Relaxed structures from a DFT study of a free-standing (110) film of 6 cation layers cut from tetragonal (P42/nmc) Hf0.5Zr0.5O2; indexed on a 3.6 × 3.6 × 5.2 Å cell, Hf and Zr in alternate planes, with 2 H2O taken up on each face per 26 Å² cell

They can include metastable forms, forms that only their symmetry keeps from distorting, and reference structures, such as a clean host or a free molecule. Many lattices were held, and may come from another functional. Learned potentials proposed many of the starting structures, and made any amorphous part.

A film (8 H, 6 Hf, 28 O and 6 Zr atoms), relaxed in r2SCAN+rVV10:
48
Lattice="5.0625 0 0 0 5.1806 0 0 0 30.8" pbc="T T F"
H 1.187 1.251 7.031
H 1.284 3.817 7.014
H 2.797 2.418 7.74
H 4.8 5.006 7.76
O 0.922 0.895 7.883
O 1.574 3.463 7.859
O 3.465 1.724 7.96
O 4.14 4.297 7.969
Zr 2.567 0.02 9.075
Hf 5.023 2.614 9.081
O 3.884 1.07 10.341
O 1.344 1.552 10.299
O 3.702 3.645 10.347
O 1.175 4.127 10.275
Hf 2.528 2.57 11.614
Zr 0.015 5.17 11.605
O 1.262 1.049 12.869
O 3.789 1.553 12.882
O 1.287 3.624 12.862
O 3.83 4.128 12.888
Zr 2.546 0 14.135
Hf 0.007 2.593 14.133
O 3.806 1.05 15.401
O 1.275 1.563 15.401
O 3.807 3.621 15.401
O 1.275 4.134 15.4
Zr 0.005 0 16.667
Hf 2.545 2.592 16.669
O 1.288 1.048 17.934
O 3.825 1.552 17.92
O 1.263 3.623 17.938
O 3.784 4.126 17.914
Hf 0.022 2.569 19.188
Zr 2.536 5.168 19.197
O 3.727 1.069 20.46
O 1.205 1.552 20.504
O 3.909 3.644 20.454
O 1.373 4.126 20.525
Zr 5.045 0.019 21.726
Hf 2.588 2.613 21.72
O 4.147 1.724 22.84
O 3.472 4.298 22.832
O 1.626 0.895 22.92
O 0.975 3.464 22.941
H 2.812 5.006 23.042
H 4.815 2.418 23.061
H 1.361 1.252 23.771
H 1.265 3.818 23.786

A film (8 H, 6 Hf, 28 O and 6 Zr atoms), relaxed in r2SCAN+rVV10:
48
Lattice="5.0625 0 0 0 5.1806 0 0 0 30.8" pbc="T T F"
H 1.334 3.822 6.991
H 1.26 1.348 7.248
O 1.598 3.438 7.831
H 4.771 5.03 7.781
H 2.835 2.313 7.918
O 4.14 4.283 7.907
O 0.954 0.949 8.068
O 3.506 1.628 8.137
Hf 5.058 2.72 9.102
Zr 2.584 5.078 9.117
O 0.854 4.409 10.118
O 3.385 3.364 10.17
O 0.914 1.838 10.706
O 3.421 0.753 10.768
Zr 0.114 0.134 11.777
Hf 2.633 2.437 11.803
O 1.355 3.774 12.791
O 3.887 3.965 12.802
O 1.352 1.212 13.151
O 3.886 1.385 13.172
Hf 0.092 2.743 14.158
Zr 2.632 5.021 14.171
O 0.784 4.491 15.136
O 3.341 3.263 15.168
O 3.322 0.678 15.895
O 0.819 1.902 15.859
Zr 0.11 0.152 16.862
Hf 2.635 2.422 16.876
O 1.365 3.796 17.841
O 3.895 3.94 17.85
O 1.362 1.229 18.245
O 3.895 1.369 18.253
Hf 0.1 2.746 19.22
Zr 2.639 5.014 19.232
O 3.322 3.249 20.211
O 0.763 4.505 20.177
O 0.796 1.916 20.948
O 3.303 0.668 20.975
Zr 0.102 0.154 21.915
Hf 2.63 2.419 21.932
O 1.265 3.747 22.871
O 3.784 4 22.884
O 1.533 1.045 23.303
O 4.058 1.547 23.308
H 4.355 3.456 23.446
H 1.832 4.299 23.429
H 3.479 0.956 23.809
H 0.935 1.619 23.802
